Relaxed structures: TaSi2 on CdSe(10-10)

The contact is strained to fit the semiconductor's face, in one or more orientations, and the learned potential PET-MAD chose the terminations. DFT then relaxed each cell, with the semiconductor's middle held.

A periodic cell with two interfaces (Cd28Se28Si48Ta24), relaxed in r2SCAN:
128
Lattice="4.3461 7.0889 0 -4.3461 7.0889 0 -2.1607 -1.1807 44.0259" pbc="T T T"
Se 0 0.879 0.627
Cd 0 3.544 0.627
Se 0 7.968 0.627
Cd 0 10.633 0.627
Se 0 4.424 3.137
Cd -4.346 7.089 3.137
Cd 0 7.088 3.137
Se 0 11.513 3.137
Cd -2.173 3.544 4.391
Se -2.173 7.968 4.391
Se 2.173 7.968 4.391
Cd -2.173 10.633 4.391
Se -2.174 4.404 6.89
Se 2.177 4.43 6.889
Cd -2.173 7.064 6.882
Cd 2.169 7.091 6.908
Cd 0.015 3.523 8.119
Cd -0.012 10.621 8.14
Se 0.014 0.861 8.164
Se -0.017 7.955 8.166
Se -0.129 4.371 10.613
Se 0.153 11.484 10.63
Cd -4.159 7.042 10.662
Cd -0.2 7.018 10.653
Se 2.158 7.487 11.871
Se -2.167 8.354 11.904
Cd -2.153 3.149 11.994
Cd -2.165 11.234 11.956
Si -0.559 2.257 14.37
Si 0.762 4.466 14.399
Si -3.737 6.737 14.432
Si -0.584 6.654 14.408
Ta 2.192 6.764 14.405
Ta -2.182 9.211 14.414
Si 0.545 9.433 14.372
Si -0.764 11.569 14.408
Ta -2.177 4.485 14.56
Ta -2.187 2.151 16.507
Si 0.718 6.915 16.546
Si -0.72 -0.281 16.566
Si 0.731 2.178 16.575
Si -0.657 4.435 16.582
Si -3.692 4.546 16.59
Ta -2.155 6.831 16.575
Si -0.728 9.144 16.564
Ta 2.17 4.498 16.653
Si -1.354 3.299 18.737
Si -3 5.657 18.749
Si 1.379 8.039 18.734
Si 1.354 3.29 18.77
Ta 0.017 5.672 18.754
Ta -4.337 8.029 18.751
Si -1.353 8.029 18.751
Ta -0.007 10.383 18.758
Si -1.345 12.77 18.767
Si -0.676 2.179 20.929
Si 0.68 4.431 20.936
Ta -2.164 4.488 20.935
Si -3.658 6.791 20.929
Ta 2.172 6.849 20.943
Si -0.67 6.902 20.936
Ta -2.167 9.207 20.949
Si 0.687 9.152 20.932
Si -0.676 11.627 20.936
Ta -2.163 2.127 23.087
Si -0.679 4.423 23.099
Si -3.658 4.539 23.098
Si -5.021 6.794 23.093
Ta -2.171 6.848 23.091
Si 0.692 6.903 23.097
Si -0.668 9.154 23.1
Si -3.671 9.262 23.095
Ta -2.167 11.566 23.084
Si -1.366 3.311 25.297
Si -2.981 5.661 25.292
Ta 0.021 5.656 25.271
Ta -4.351 8.033 25.278
Si -1.335 8.018 25.277
Si 1.357 8.044 25.263
Si -2.983 10.388 25.278
Ta 0 10.39 25.279
Si -1.346 12.74 25.261
Si -3.683 6.793 27.449
Si -0.648 6.904 27.438
Ta 2.187 6.859 27.377
Si -0.708 2.188 27.484
Si 0.74 4.416 27.467
Ta -2.152 4.508 27.524
Ta -2.185 9.189 27.451
Si 0.728 9.168 27.467
Si -0.724 11.626 27.453
Ta -2.162 6.849 29.469
Ta -2.18 2.04 29.625
Si -5.099 6.829 29.632
Si 0.772 6.84 29.621
Si -3.75 9.017 29.619
Si -0.607 9.101 29.599
Ta -2.154 11.573 29.618
Si -3.78 4.624 29.661
Si -0.535 4.701 29.659
Cd -2.186 5.513 32.036
Cd 2.172 6.503 32.075
Se -2.179 10.714 32.128
Se -2.156 2.76 32.158
Cd 0.201 2.29 33.378
Se -4.211 6.734 33.416
Se -0.146 6.755 33.399
Cd -0.186 9.401 33.364
Se 0.027 3.228 35.864
Cd -4.352 5.884 35.909
Cd 0.022 5.894 35.889
Se -0.004 10.311 35.862
Se -2.167 -0.296 37.137
Cd -2.16 2.364 37.119
Se -2.163 6.767 37.137
Cd -2.163 9.426 37.145
Se -2.161 3.243 39.635
Cd -2.161 5.908 39.635
Cd 2.185 5.908 39.635
Se -2.161 10.332 39.635
Cd 0.012 2.363 40.889
Se -4.334 6.788 40.889
Se 0.012 6.788 40.889
Cd 0.012 9.452 40.889
Se -4.334 3.243 43.399
Se 0.012 3.243 43.399
Cd -4.334 5.908 43.399
Cd 0.012 5.908 43.399
